Relaxed structures from a DFT study of Cl at the coincidence interface of Cu(111) with C-terminated 3C-SiC(-1-1-1)

They can include metastable forms and reference structures, such as a clean host or a free molecule. Learned potentials proposed many of the starting structures, and made any amorphous part.

A periodic cell (C36ClCu90Si36), relaxed in r2SCAN with the first 31 atoms held:
163
Lattice="8.8487 2.1895 0 -6.3205 6.5684 0 0 0 24.6943" pbc="T T T"
C 0.001 0.001 20.831
C 5.888 1.471 20.833
C -2.095 2.19 20.832
C 0.859 2.926 20.833
C 3.794 3.65 20.831
C -1.263 5.11 20.837
C 1.683 5.849 20.832
C 4.634 6.554 20.833
C -3.376 7.291 20.832
Si -0.4 1.711 21.481
Si 2.542 2.426 21.503
Si 5.48 3.178 21.503
Si -2.523 3.886 21.495
Si 0.427 4.63 21.495
Si 3.36 5.346 21.503
Si -4.638 6.063 21.481
Si -1.692 6.813 21.495
Si 1.25 7.556 21.481
Cu 0.001 0.001 23.526
Cu -1.202 2.199 23.702
Cu 1.297 2.203 23.661
Cu 3.759 2.185 23.695
Cu 6.296 2.212 23.661
Cu 2.542 4.413 23.695
Cu 5.08 4.353 23.695
Cu -3.814 6.512 23.702
Cu 3.789 6.536 23.661
Cu 1.228 6.618 23.702
Cu -2.509 4.327 23.794
Cu 0.038 4.422 23.794
Cu -1.317 6.581 23.794
Cu 0.018 1.438 1.041
Cu -5.072 5.813 1.045
Cu 1.262 8.033 1.048
Cu 2.539 1.433 1.083
Cu 5.058 1.468 1.104
Cu -1.249 3.632 1.111
Cu 1.283 3.622 1.103
Cu 3.792 3.634 1.102
Cu 6.326 3.65 1.085
Cu -2.536 5.815 1.112
Cu -0.003 5.839 1.116
Cu 2.513 5.821 1.083
Cu 5.037 5.815 1.101
Cu 1.264 0.694 3.12
Cu -2.528 2.895 3.146
Cu 0.01 2.879 3.14
Cu 7.593 2.895 3.119
Cu -3.805 5.075 3.137
Cu 0.002 7.284 3.146
Cu 2.52 7.27 3.122
Cu 2.537 2.88 3.151
Cu 5.062 2.903 3.152
Cu -1.266 5.082 3.152
Cu 1.265 5.076 3.152
Cu 3.78 5.077 3.152
Cu -2.524 7.272 3.152
Cu -1.262 2.146 5.195
Cu 1.268 2.137 5.194
Cu 3.809 2.147 5.205
Cu 6.333 2.158 5.2
Cu -2.533 4.34 5.203
Cu -0.01 4.336 5.187
Cu 2.525 4.33 5.206
Cu 5.065 4.352 5.194
Cu -3.792 6.515 5.179
Cu -1.255 6.526 5.204
Cu 1.263 6.528 5.2
Cu 3.783 6.527 5.198
Cu 2.528 8.711 5.186
Cu -0.008 1.399 7.248
Cu 2.54 1.372 7.206
Cu 1.226 3.595 7.218
Cu 3.824 3.615 7.218
Cu -5.055 5.787 7.248
Cu 5.079 1.4 7.264
Cu -1.282 3.592 7.261
Cu 6.317 3.6 7.266
Cu -2.519 5.786 7.265
Cu 0.007 5.772 7.263
Cu 2.526 5.776 7.265
Cu 5.049 5.798 7.27
Cu 1.273 7.971 7.251
Cu 1.218 0.611 9.319
Cu -0.114 2.829 9.331
Cu 7.583 2.831 9.332
Cu -2.584 2.865 9.35
Cu -1.257 5.017 9.341
Cu 1.236 5.043 9.341
Cu -3.779 5.084 9.338
Cu 0.032 7.209 9.332
Cu 2.531 7.212 9.33
Cu 5.133 2.849 9.354
Cu 3.812 5.1 9.353
Cu -2.45 7.179 9.352
Cl 2.59 2.786 9.495
Cu 6.314 1.988 11.388
Cu -1.396 2.077 11.382
Cu -2.533 4.343 11.435
Cu -0.053 4.267 11.439
Cu -1.209 6.419 11.427
Cu 1.353 6.418 11.379
Cu 3.889 6.542 11.389
Cu -3.769 6.571 11.402
Cu 2.521 8.684 11.356
Cu 1.112 2.141 11.458
Cu 5.045 4.272 11.474
Cu 2.563 4.355 11.613
Cu 3.853 2.052 11.673
C -1.258 5.124 13.236
C 0.005 0.018 13.337
C 2.963 0.769 13.286
C 5.906 1.464 13.309
C -2.118 2.207 13.289
C 0.835 2.947 13.299
C 3.8 3.665 13.265
C -4.192 4.411 13.287
C 1.702 5.842 13.306
Si -0.429 1.716 13.89
Si 2.518 2.459 13.905
Si 5.489 3.17 13.895
Si -2.518 3.908 13.899
Si 0.424 4.648 13.902
Si 3.394 5.382 13.894
Si -4.63 6.109 13.885
Si -1.679 6.821 13.901
Si 1.278 7.554 13.887
C -0.422 1.719 15.799
C 2.531 2.45 15.798
C 5.479 3.174 15.796
C -2.52 3.908 15.797
C 0.421 4.635 15.799
C 3.383 5.364 15.794
C -4.622 6.099 15.795
C -1.681 6.819 15.799
C 1.269 7.548 15.799
Si 1.265 1.229 16.417
Si 4.217 1.956 16.419
Si 7.168 2.684 16.416
Si -0.838 3.417 16.426
Si 2.111 4.153 16.419
Si 5.066 4.877 16.42
Si -2.945 5.606 16.426
Si 0.005 6.338 16.426
Si 2.957 7.07 16.415
C 1.267 1.224 18.312
C 4.213 1.952 18.313
C 7.166 2.683 18.312
C -0.836 3.415 18.318
C 2.111 4.148 18.313
C 5.064 4.87 18.314
C -2.947 5.598 18.317
C 0 6.335 18.318
C 2.954 7.063 18.311
Si 0.003 0.007 18.931
Si 2.949 0.731 18.939
Si 5.898 1.471 18.94
Si -2.097 2.196 18.94
Si 0.851 2.927 18.939
Si 3.796 3.656 18.939
Si -4.212 4.38 18.94
Si -1.261 5.115 18.947
Si 1.686 5.851 18.939

A periodic cell (C36ClCu90Si36), relaxed in r2SCAN with the first 31 atoms held:
163
Lattice="8.8487 2.1895 0 -6.3205 6.5684 0 0 0 24.6943" pbc="T T T"
C 0.001 0.001 20.831
C 5.888 1.471 20.833
C -2.095 2.19 20.832
C 0.859 2.926 20.833
C 3.794 3.65 20.831
C -1.263 5.11 20.837
C 1.683 5.849 20.832
C 4.634 6.554 20.833
C -3.376 7.291 20.832
Si -0.4 1.711 21.481
Si 2.542 2.426 21.503
Si 5.48 3.178 21.503
Si -2.523 3.886 21.495
Si 0.427 4.63 21.495
Si 3.36 5.346 21.503
Si -4.638 6.063 21.481
Si -1.692 6.813 21.495
Si 1.25 7.556 21.481
Cu 0.001 0.001 23.526
Cu -1.202 2.199 23.702
Cu 1.297 2.203 23.661
Cu 3.759 2.185 23.695
Cu 6.296 2.212 23.661
Cu 2.542 4.413 23.695
Cu 5.08 4.353 23.695
Cu -3.814 6.512 23.702
Cu 3.789 6.536 23.661
Cu 1.228 6.618 23.702
Cu -2.509 4.327 23.794
Cu 0.038 4.422 23.794
Cu -1.317 6.581 23.794
Cu 0.03 1.461 1.042
Cu -5.059 5.837 1.038
Cu 1.276 8.057 1.041
Cu 2.552 1.457 1.081
Cu 5.073 1.493 1.105
Cu 1.297 3.645 1.098
Cu -1.238 3.656 1.113
Cu 3.808 3.658 1.103
Cu 6.339 3.675 1.086
Cu -2.524 5.839 1.113
Cu 2.528 5.844 1.079
Cu 5.051 5.841 1.103
Cu 0.011 5.864 1.111
Cu 1.292 0.736 3.114
Cu 0.034 2.923 3.133
Cu 2.566 2.923 3.147
Cu 7.616 2.937 3.118
Cu -3.778 5.128 3.14
Cu 1.294 5.118 3.139
Cu 3.813 5.125 3.148
Cu -2.496 7.321 3.149
Cu 0.035 7.331 3.141
Cu 2.553 7.318 3.111
Cu -2.506 2.943 3.152
Cu 5.09 2.951 3.162
Cu -1.235 5.13 3.151
Cu 0.038 0.013 5.175
Cu -1.23 2.209 5.184
Cu 1.307 2.199 5.181
Cu 3.841 2.215 5.219
Cu 6.367 2.219 5.209
Cu -2.492 4.416 5.192
Cu 0.04 4.394 5.18
Cu 2.574 4.39 5.191
Cu 5.095 4.414 5.221
Cu -3.754 6.601 5.194
Cu -1.216 6.604 5.193
Cu 1.313 6.586 5.175
Cu 3.836 6.595 5.189
Cu 0.045 1.45 7.21
Cu -1.224 3.681 7.231
Cu 1.323 3.664 7.22
Cu -4.998 5.871 7.242
Cu -2.485 5.904 7.242
Cu 0.06 5.867 7.224
Cu 2.615 5.868 7.22
Cu 1.321 8.036 7.247
Cu 2.581 1.503 7.268
Cu 5.119 1.499 7.285
Cu 3.854 3.687 7.286
Cu 6.373 3.684 7.28
Cu 5.122 5.889 7.273
Cu 0.044 2.805 9.177
Cu -1.296 5.222 9.229
Cu 1.444 5.186 9.194
Cu 1.344 0.755 9.325
Cu 2.615 2.949 9.341
Cu 7.629 2.917 9.326
Cu -2.498 2.965 9.345
Cu -3.73 5.182 9.341
Cu 0.08 7.335 9.325
Cu 2.623 7.346 9.312
Cu 5.127 2.97 9.373
Cu 3.886 5.154 9.358
Cu -2.444 7.384 9.373
Cl 0.088 4.351 10.831
Cu 0.07 0.036 11.356
Cu -1.308 2.13 11.404
Cu 6.37 2.114 11.401
Cu 1.25 2.258 11.412
Cu 1.453 6.567 11.368
Cu -3.704 6.743 11.399
Cu 3.96 6.665 11.396
Cu 3.821 2.301 11.491
Cu 5.17 4.436 11.502
Cu -2.467 4.544 11.485
Cu 2.712 4.477 11.51
Cu -1.203 6.644 11.532
C 2.951 0.738 13.325
C 0.844 2.886 13.318
C 3.788 3.639 13.265
C 6.726 4.386 13.287
C -1.315 5.139 13.272
C 1.694 5.814 13.256
C 4.629 6.567 13.313
C -0.427 7.999 13.295
C 2.518 8.746 13.34
Si 0.394 4.609 13.814
Si -0.422 1.693 13.893
Si 2.508 2.429 13.907
Si 5.477 3.147 13.882
Si -2.535 3.903 13.909
Si 3.365 5.351 13.894
Si -4.642 6.084 13.895
Si -1.706 6.806 13.945
Si 1.269 7.513 13.881
C -0.434 1.699 15.804
C 2.53 2.433 15.81
C 5.472 3.156 15.79
C -2.534 3.891 15.808
C 0.409 4.62 15.76
C 3.369 5.344 15.795
C -4.635 6.081 15.806
C -1.69 6.815 15.829
C 1.26 7.529 15.795
Si 1.258 1.216 16.417
Si 4.209 1.948 16.432
Si 7.16 2.666 16.412
Si -0.844 3.406 16.412
Si 2.093 4.136 16.406
Si 5.053 4.86 16.417
Si -2.955 5.593 16.432
Si -0.002 6.315 16.416
Si 2.947 7.051 16.414
C 1.262 1.216 18.315
C 4.209 1.947 18.324
C 7.16 2.672 18.312
C -0.839 3.407 18.313
C 2.102 4.14 18.309
C 5.057 4.86 18.314
C -2.953 5.589 18.324
C -0.003 6.323 18.315
C 2.948 7.052 18.313
Si 5.895 1.461 18.937
Si -2.102 2.188 18.934
Si 0.846 2.92 18.936
Si 3.788 3.65 18.937
Si -1.264 5.107 18.944
Si 1.68 5.842 18.936
Si 4.631 6.561 18.938
Si -3.375 7.293 18.939
Si 2.526 8.756 18.928

A periodic cell (C36ClCu90Si36), relaxed in r2SCAN with the first 31 atoms held:
163
Lattice="8.8487 2.1895 0 -6.3205 6.5684 0 0 0 24.6943" pbc="T T T"
C 0.001 0.001 20.831
C 5.888 1.471 20.833
C -2.095 2.19 20.832
C 0.859 2.926 20.833
C 3.794 3.65 20.831
C -1.263 5.11 20.837
C 1.683 5.849 20.832
C 4.634 6.554 20.833
C -3.376 7.291 20.832
Si -0.4 1.711 21.481
Si 2.542 2.426 21.503
Si 5.48 3.178 21.503
Si -2.523 3.886 21.495
Si 0.427 4.63 21.495
Si 3.36 5.346 21.503
Si -4.638 6.063 21.481
Si -1.692 6.813 21.495
Si 1.25 7.556 21.481
Cu 0.001 0.001 23.526
Cu -1.202 2.199 23.702
Cu 1.297 2.203 23.661
Cu 3.759 2.185 23.695
Cu 6.296 2.212 23.661
Cu 2.542 4.413 23.695
Cu 5.08 4.353 23.695
Cu -3.814 6.512 23.702
Cu 3.789 6.536 23.661
Cu 1.228 6.618 23.702
Cu -2.509 4.327 23.794
Cu 0.038 4.422 23.794
Cu -1.317 6.581 23.794
Cu 0.056 1.434 1.038
Cu -5.033 5.81 1.047
Cu 1.301 8.03 1.045
Cu 2.579 1.43 1.082
Cu 5.098 1.465 1.105
Cu -1.213 3.631 1.111
Cu 1.321 3.621 1.099
Cu 3.833 3.631 1.1
Cu 6.364 3.647 1.081
Cu -2.498 5.811 1.117
Cu 0.035 5.838 1.112
Cu 2.553 5.819 1.083
Cu 5.076 5.813 1.106
Cu 1.342 0.688 3.117
Cu -2.456 2.885 3.145
Cu 0.081 2.875 3.131
Cu 2.613 2.877 3.147
Cu 7.668 2.89 3.116
Cu -3.73 5.072 3.147
Cu 1.337 5.073 3.147
Cu 0.079 7.279 3.142
Cu 2.598 7.267 3.12
Cu 5.138 2.898 3.152
Cu -1.188 5.076 3.157
Cu 3.855 5.071 3.152
Cu -2.447 7.267 3.153
Cu -1.152 2.14 5.197
Cu 1.37 2.138 5.176
Cu 3.913 2.147 5.202
Cu 6.451 2.157 5.186
Cu -2.42 4.32 5.185
Cu 0.114 4.32 5.198
Cu 2.633 4.325 5.207
Cu 5.163 4.339 5.209
Cu -6.201 6.518 5.184
Cu -3.676 6.518 5.192
Cu -1.139 6.519 5.199
Cu 1.381 6.523 5.195
Cu 3.894 6.517 5.199
Cu 0.136 1.391 7.248
Cu 2.646 1.404 7.21
Cu 5.241 1.414 7.204
Cu -2.37 5.747 7.216
Cu 1.422 7.967 7.25
Cu -1.118 3.583 7.266
Cu 1.41 3.568 7.26
Cu 3.937 3.59 7.271
Cu 6.463 3.599 7.269
Cu -4.901 5.779 7.25
Cu 0.169 5.758 7.257
Cu 2.678 5.773 7.256
Cu 5.201 5.784 7.261
Cu 1.376 0.644 9.315
Cu 0.171 2.798 9.333
Cu 2.668 2.849 9.339
Cu 7.732 2.838 9.332
Cu -3.613 5.02 9.317
Cu -1.009 4.964 9.35
Cu 1.483 4.989 9.336
Cu 3.978 5.028 9.339
Cu 0.33 7.175 9.348
Cu 2.76 7.209 9.33
Cu -2.356 2.876 9.353
Cu 5.268 2.927 9.368
Cl -2.124 7.332 9.499
Cu 6.534 2.008 11.42
Cu -1.145 2.08 11.399
Cu 1.392 2.11 11.412
Cu 0.258 4.2 11.426
Cu 2.85 4.241 11.418
Cu -2.258 4.358 11.43
Cu 1.6 6.351 11.377
Cu -6.162 6.469 11.352
Cu 4.119 6.517 11.373
Cu -3.645 6.556 11.428
Cu 5.311 4.289 11.475
Cu -0.874 6.371 11.582
Cu 3.998 2.097 11.725
C 2.918 0.769 13.302
C 5.853 1.462 13.285
C 8.807 2.209 13.327
C 0.794 2.945 13.264
C 3.76 3.664 13.283
C -4.237 4.406 13.317
C 6.695 4.4 13.261
C -1.298 5.13 13.275
C 1.659 5.847 13.318
Si -0.462 1.72 13.885
Si 2.474 2.465 13.902
Si 5.451 3.176 13.893
Si -2.563 3.907 13.901
Si 0.393 4.641 13.906
Si 3.347 5.377 13.887
Si -4.674 6.106 13.887
Si -1.732 6.825 13.92
Si 1.237 7.552 13.888
C -0.45 1.721 15.793
C 2.5 2.451 15.799
C 5.455 3.173 15.792
C -2.544 3.906 15.8
C 0.396 4.634 15.803
C 3.353 5.362 15.796
C -4.655 6.099 15.798
C -1.708 6.822 15.808
C 1.237 7.552 15.798
Si 1.237 1.229 16.417
Si 4.188 1.96 16.42
Si 7.144 2.687 16.417
Si -0.862 3.417 16.428
Si 2.086 4.153 16.424
Si 5.038 4.877 16.42
Si -2.974 5.605 16.426
Si -0.02 6.337 16.427
Si 2.93 7.068 16.414
C 1.251 1.225 18.312
C 4.197 1.954 18.313
C 7.151 2.684 18.312
C -0.85 3.415 18.319
C 2.096 4.148 18.317
C 5.049 4.87 18.314
C -2.963 5.598 18.318
C -0.015 6.335 18.319
C 2.938 7.062 18.311
Si 2.935 0.732 18.939
Si 5.885 1.471 18.939
Si -2.111 2.197 18.94
Si 8.838 2.196 18.931
Si 0.838 2.927 18.941
Si 3.782 3.657 18.94
Si -1.275 5.115 18.947
Si 1.672 5.851 18.941
Si 4.622 6.57 18.939

A periodic cell (C36ClCu91Si36), relaxed in r2SCAN with the first 31 atoms held:
164
Lattice="8.8487 2.1895 0 -6.3205 6.5684 0 0 0 24.6943" pbc="T T T"
C 0.001 0.001 20.831
C 5.888 1.471 20.833
C -2.095 2.19 20.832
C 0.859 2.926 20.833
C 3.794 3.65 20.831
C -1.263 5.11 20.837
C 1.683 5.849 20.832
C 4.634 6.554 20.833
C -3.376 7.291 20.832
Si -0.4 1.711 21.481
Si 2.542 2.426 21.503
Si 5.48 3.178 21.503
Si -2.523 3.886 21.495
Si 0.427 4.63 21.495
Si 3.36 5.346 21.503
Si -4.638 6.063 21.481
Si -1.692 6.813 21.495
Si 1.25 7.556 21.481
Cu 0.001 0.001 23.526
Cu -1.202 2.199 23.702
Cu 1.297 2.203 23.661
Cu 3.759 2.185 23.695
Cu 6.296 2.212 23.661
Cu 2.542 4.413 23.695
Cu 5.08 4.353 23.695
Cu -3.814 6.512 23.702
Cu 3.789 6.536 23.661
Cu 1.228 6.618 23.702
Cu -2.509 4.327 23.794
Cu 0.038 4.422 23.794
Cu -1.317 6.581 23.794
Cu 0.009 1.489 1.029
Cu -5.084 5.868 1.024
Cu 1.252 8.085 1.016
Cu 2.53 1.486 1.07
Cu 5.048 1.519 1.083
Cu -1.257 3.682 1.096
Cu 1.277 3.671 1.092
Cu 3.781 3.689 1.09
Cu 6.314 3.703 1.064
Cu -2.548 5.867 1.099
Cu -0.01 5.885 1.094
Cu 2.502 5.875 1.066
Cu 5.022 5.869 1.084
Cu 1.245 0.798 3.091
Cu -2.555 2.993 3.107
Cu -0.004 2.976 3.11
Cu 2.525 2.979 3.141
Cu 5.041 2.998 3.118
Cu 7.57 2.988 3.077
Cu -3.829 5.182 3.105
Cu -1.277 5.172 3.118
Cu 1.258 5.169 3.12
Cu 3.756 5.183 3.126
Cu -2.537 7.372 3.126
Cu -0.009 7.369 3.097
Cu 2.5 7.38 3.084
Cu -0.033 0.12 5.144
Cu -1.296 2.29 5.117
Cu 6.301 2.256 5.121
Cu -2.569 4.491 5.129
Cu -0.01 4.471 5.143
Cu 5.017 4.488 5.145
Cu -3.826 6.686 5.146
Cu -1.279 6.657 5.146
Cu 1.26 6.663 5.144
Cu 3.743 6.692 5.145
Cu 1.242 2.293 5.171
Cu 3.788 2.292 5.194
Cu 2.513 4.474 5.2
Cu 6.282 3.672 7.086
Cu -1.304 3.806 7.14
Cu 5.037 1.546 7.224
Cu -0.065 1.62 7.193
Cu 2.489 1.618 7.217
Cu 1.236 3.793 7.239
Cu -5.114 6.015 7.195
Cu -2.584 5.992 7.175
Cu 0.025 5.977 7.165
Cu 2.513 5.966 7.25
Cu 4.977 6.012 7.152
Cu 1.26 8.14 7.2
Cu 3.785 3.783 7.273
Cu -2.657 2.817 8.93
Cu -1.193 5.471 9.119
Cu -0.076 3.114 9.228
Cu -3.928 5.403 9.223
Cu 1.167 0.981 9.268
Cu 3.726 0.962 9.266
Cu 4.999 3.016 9.33
Cu 2.453 3.112 9.328
Cu 7.569 3.053 9.277
Cu 1.229 5.276 9.349
Cu 3.738 5.259 9.348
Cu 0.035 7.509 9.29
Cu 2.51 7.453 9.311
Cl -2.353 4.19 10.546
Cu -0.007 0.214 11.344
Cu 2.395 0.705 11.3
Cu 1.052 2.693 11.348
Cu -1.278 7.096 11.341
Cu -1.339 2.274 11.388
Cu 6.327 2.422 11.416
Cu 3.71 2.666 11.399
Cu 1.254 6.817 11.402
Cu 3.794 6.876 11.421
Cu -0.163 4.843 11.483
Cu 2.437 4.755 11.47
Cu 4.986 4.607 11.588
Cu -2.836 5.521 12.208
C 0.851 2.889 13.329
C 3.808 3.616 13.286
C 6.747 4.338 13.289
C 1.706 5.801 13.284
C 4.649 6.534 13.339
C -3.349 7.233 13.348
C -0.4 7.997 13.273
C 2.542 8.724 13.334
C -1.218 5.082 13.382
Si -0.41 1.668 13.894
Si 2.539 2.396 13.877
Si 5.494 3.122 13.9
Si -2.494 3.825 13.947
Si 0.457 4.588 13.933
Si 3.386 5.324 13.905
Si 1.284 7.509 13.899
Si -4.658 6.049 13.961
Si -1.626 6.805 13.965
C -0.413 1.683 15.807
C 2.543 2.406 15.794
C 5.489 3.138 15.803
C -2.513 3.867 15.83
C 0.441 4.602 15.827
C 3.383 5.325 15.807
C -4.627 6.059 15.84
C -1.667 6.799 15.841
C 1.273 7.513 15.806
Si 1.271 1.201 16.43
Si 4.222 1.932 16.438
Si 7.176 2.653 16.424
Si -0.823 3.383 16.439
Si 2.123 4.109 16.431
Si 5.066 4.839 16.433
Si -2.937 5.576 16.442
Si 0.018 6.304 16.447
Si 2.955 7.028 16.436
C 1.271 1.206 18.321
C 4.216 1.937 18.326
C 7.17 2.663 18.317
C -0.829 3.395 18.327
C 2.118 4.124 18.323
C 5.066 4.849 18.323
C -2.942 5.579 18.328
C 0.007 6.316 18.332
C 2.955 7.04 18.324
Si -2.093 2.179 18.943
Si 0.856 2.909 18.946
Si 3.799 3.639 18.948
Si 1.69 5.83 18.947
Si 4.639 6.552 18.945
Si -3.367 7.284 18.945
Si -0.418 8.022 18.945
Si 2.534 8.747 18.935
Si -1.256 5.097 18.953

A slab (C36ClCu91Si36, net moment 7.9 μB), relaxed in r2SCAN with the first 31 atoms held:
164
Lattice="8.8487 2.1895 0 -6.3205 6.5684 0 0 0 35.66" pbc="T T F"
C 0.001 0 13.914
C 5.888 1.47 13.917
C -2.095 2.189 13.915
C 0.859 2.925 13.917
C 3.794 3.649 13.915
C -1.263 5.109 13.92
C 1.683 5.848 13.915
C 4.634 6.553 13.917
C -3.376 7.29 13.915
Si -0.4 1.71 14.564
Si 2.542 2.425 14.586
Si 5.479 3.177 14.586
Si -2.523 3.885 14.578
Si 0.427 4.629 14.578
Si 3.36 5.345 14.586
Si -4.638 6.062 14.564
Si -1.692 6.812 14.578
Si 1.25 7.555 14.564
Cu 0.001 0 16.609
Cu 1.297 2.202 16.744
Cu 6.296 2.211 16.744
Cu 3.789 6.535 16.744
Cu -1.202 2.198 16.786
Cu 3.759 2.184 16.779
Cu 2.542 4.412 16.779
Cu 5.08 4.352 16.779
Cu -3.814 6.511 16.786
Cu 1.227 6.617 16.786
Cu -2.509 4.326 16.877
Cu 0.038 4.421 16.877
Cu -1.317 6.58 16.877
Cl -1.263 5.109 4.556
C -1.263 5.109 6.374
C 0.002 0 6.497
C -2.105 2.192 6.502
C 0.843 2.922 6.502
C 3.794 3.649 6.5
C -4.209 4.379 6.502
C 1.685 5.838 6.502
C -3.367 7.297 6.502
C -0.421 8.025 6.502
Si -0.42 1.702 6.933
Si 2.529 2.433 6.937
Si 5.479 3.162 6.937
Si 3.373 5.352 6.936
Si -4.634 6.082 6.933
Si 1.266 7.542 6.933
Si -2.528 3.89 6.959
Si 0.426 4.622 6.959
Si -1.685 6.815 6.959
C -0.42 1.704 8.879
C 2.529 2.434 8.881
C 5.479 3.162 8.881
C -2.521 3.896 8.874
C 0.417 4.626 8.874
C 3.374 5.353 8.881
C -4.633 6.082 8.879
C -1.684 6.805 8.874
C 1.265 7.541 8.879
Si 1.265 1.216 9.495
Si 4.214 1.943 9.497
Si 7.165 2.676 9.495
Si -0.839 3.405 9.501
Si 2.106 4.138 9.497
Si 5.061 4.866 9.497
Si -2.95 5.594 9.501
Si 0.001 6.328 9.501
Si 2.951 7.056 9.495
C 1.266 1.216 11.39
C 4.212 1.945 11.391
C 7.165 2.676 11.39
C -0.837 3.407 11.393
C 2.109 4.14 11.391
C 5.061 4.863 11.391
C -2.949 5.591 11.393
C -0.001 6.329 11.393
C 2.951 7.055 11.39
Si 0.001 0 12.016
Si 5.897 1.464 12.024
Si -2.099 2.19 12.023
Si 0.85 2.92 12.024
Si 3.794 3.649 12.023
Si -1.262 5.109 12.03
Si 1.684 5.843 12.023
Si 4.634 6.563 12.024
Si -3.372 7.293 12.023
Cu 0.018 1.449 18.832
Cu -5.07 5.825 18.832
Cu 1.263 8.044 18.833
Cu 2.539 1.444 18.87
Cu 5.059 1.477 18.89
Cu -1.25 3.643 18.9
Cu 1.282 3.634 18.889
Cu 3.793 3.646 18.887
Cu 6.326 3.66 18.87
Cu -2.536 5.824 18.9
Cu -0.004 5.848 18.901
Cu 2.514 5.834 18.87
Cu 5.038 5.827 18.889
Cu 1.262 0.717 20.917
Cu -2.533 2.915 20.944
Cu 0.007 2.904 20.937
Cu 2.535 2.903 20.945
Cu 5.059 2.922 20.946
Cu 7.588 2.916 20.918
Cu -3.807 5.099 20.937
Cu 1.263 5.098 20.946
Cu 3.78 5.1 20.944
Cu -2.527 7.291 20.945
Cu 0.002 7.302 20.94
Cu 2.521 7.295 20.918
Cu -1.266 5.101 20.953
Cu -1.268 2.177 22.996
Cu 1.261 2.171 22.998
Cu 3.792 2.176 23.005
Cu 6.32 2.182 22.998
Cu -2.539 4.369 23.002
Cu -0.006 4.363 23.001
Cu 2.52 4.362 23.005
Cu 5.048 4.371 23.005
Cu -3.8 6.556 22.997
Cu -1.266 6.559 23.002
Cu 1.259 6.558 22.997
Cu 3.779 6.556 22.998
Cu 2.522 8.745 22.992
Cu -0.008 1.445 25.063
Cu 2.521 1.446 25.065
Cu 5.051 1.447 25.066
Cu -1.275 3.635 25.064
Cu 1.253 3.632 25.066
Cu 3.783 3.636 25.066
Cu 6.311 3.637 25.064
Cu -5.066 5.825 25.063
Cu -2.537 5.827 25.065
Cu -0.008 5.824 25.065
Cu 2.517 5.824 25.064
Cu 5.045 5.828 25.064
Cu 1.256 8.015 25.063
Cu 1.253 0.709 27.12
Cu -2.543 2.899 27.121
Cu -0.015 2.897 27.122
Cu 2.515 2.899 27.122
Cu 5.044 2.899 27.121
Cu 7.572 2.899 27.12
Cu -3.804 5.09 27.122
Cu -1.276 5.087 27.123
Cu 1.251 5.086 27.122
Cu 3.78 5.09 27.121
Cu -2.538 7.279 27.123
Cu -0.01 7.277 27.123
Cu 2.516 7.278 27.121
Cu -1.279 2.167 29.163
Cu 1.25 2.167 29.163
Cu 3.779 2.167 29.163
Cu 6.307 2.166 29.163
Cu -2.541 4.357 29.165
Cu -0.013 4.356 29.165
Cu 2.516 4.357 29.164
Cu 5.043 4.356 29.163
Cu -3.804 6.547 29.163
Cu -1.276 6.545 29.165
Cu 1.252 6.545 29.164
Cu 3.78 6.547 29.163
Cu 2.515 8.736 29.162
